Relaxed structures: K2SrCr2O8

In K2SrCr2O8, a fraction x of the K atoms was replaced by Rb. Every composition used one cell of 13 atoms with 2 of these sites, and the atoms and the lattice relaxed.

K2SrCr2O8 (R-3m), relaxed in PBEsol (our DFT code):
{"group": "R-3m", "cell": {"a": 5.625, "c": 20.964}, "sites": [["Cr", "6c", 0, 0, 0.4007], ["K", "6c", 0, 0, 0.1988], ["O", "6c", 0, 0, 0.323], ["O", "18h", 0.0134, 0.5067, 0.2405], ["Sr", "3a", 0, 0, 0]]}

K2SrCr2O8 (R-3m), relaxed in SOGGA (VASP):
{"group": "R-3m", "cell": {"a": 5.612, "c": 21.004}, "sites": [["Cr", "6c", 0, 0, 0.4008], ["K", "6c", 0, 0, 0.1989], ["O", "6c", 0, 0, 0.3231], ["O", "18h", 0.0126, 0.5063, 0.2403], ["Sr", "3a", 0, 0, 0]]}

RbKSrCr2O8 (R3m), relaxed in PBEsol (our DFT code):
{"group": "R3m", "cell": {"a": 5.662, "c": 21.436}, "sites": [["Cr", "3a", 0, 0, 0.3985], ["Cr", "3a", 0, 0, 0.6009], ["K", "3a", 0, 0, 0.1999], ["O", "3a", 0, 0, 0.3225], ["O", "3a", 0, 0, 0.6767], ["O", "9b", 0.0149, 0.5075, 0.2428], ["O", "9b", 0.1744, 0.3488, 0.0904], ["Rb", "3a", 0, 0, 0.8019], ["Sr", "3a", 0, 0, 0.9999]]}

RbKSrCr2O8 (R3m), relaxed in r2SCAN (our DFT code):
{"group": "R3m", "cell": {"a": 5.684, "c": 21.542}, "sites": [["Cr", "3a", 0, 0, 0.3994], ["Cr", "3a", 0, 0, 0.6012], ["K", "3a", 0, 0, 0.8003], ["O", "3a", 0, 0, 0.3241], ["O", "3a", 0, 0, 0.6767], ["O", "9b", 0.0174, 0.5087, 0.2428], ["O", "9b", 0.1751, 0.3503, 0.0907], ["Rb", "3a", 0, 0, 0.1979], ["Sr", "3a", 0, 0, 0.0001]]}

RbKSrCr2O8 (R3m), relaxed in SOGGA (VASP):
{"group": "R3m", "cell": {"a": 5.648, "c": 21.465}, "sites": [["Cr", "3a", 0, 0, 0.3987], ["Cr", "3a", 0, 0, 0.6008], ["K", "3a", 0, 0, 0.2], ["O", "3a", 0, 0, 0.3226], ["O", "3a", 0, 0, 0.6766], ["O", "9b", 0.0141, 0.5071, 0.2426], ["O", "9b", 0.174, 0.348, 0.0906], ["Rb", "3a", 0, 0, 0.8017], ["Sr", "3a", 0, 0, 0.9999]]}

Rb2SrCr2O8 (R-3m), unstable to distortion according to a learned potential, relaxed in PBEsol (our DFT code):
{"group": "R-3m", "cell": {"a": 5.692, "c": 21.817}, "sites": [["Cr", "6c", 0, 0, 0.3973], ["O", "6c", 0, 0, 0.3228], ["O", "18h", 0.0167, 0.5083, 0.2448], ["Rb", "6c", 0, 0, 0.1987], ["Sr", "3a", 0, 0, 0]]}

Rb2SrCr2O8 (R-3m), unstable to distortion according to a learned potential, relaxed in r2SCAN (our DFT code):
{"group": "R-3m", "cell": {"a": 5.718, "c": 21.947}, "sites": [["Cr", "6c", 0, 0, 0.3974], ["O", "6c", 0, 0, 0.3235], ["O", "18h", 0.0189, 0.5094, 0.2448], ["Rb", "6c", 0, 0, 0.1984], ["Sr", "3a", 0, 0, 0]]}

Rb2SrCr2O8 (R-3m), unstable to distortion according to a learned potential, relaxed in SOGGA (VASP):
{"group": "R-3m", "cell": {"a": 5.678, "c": 21.842}, "sites": [["Cr", "6c", 0, 0, 0.3974], ["O", "6c", 0, 0, 0.3229], ["O", "18h", 0.0159, 0.5079, 0.2446], ["Rb", "6c", 0, 0, 0.1988], ["Sr", "3a", 0, 0, 0]]}
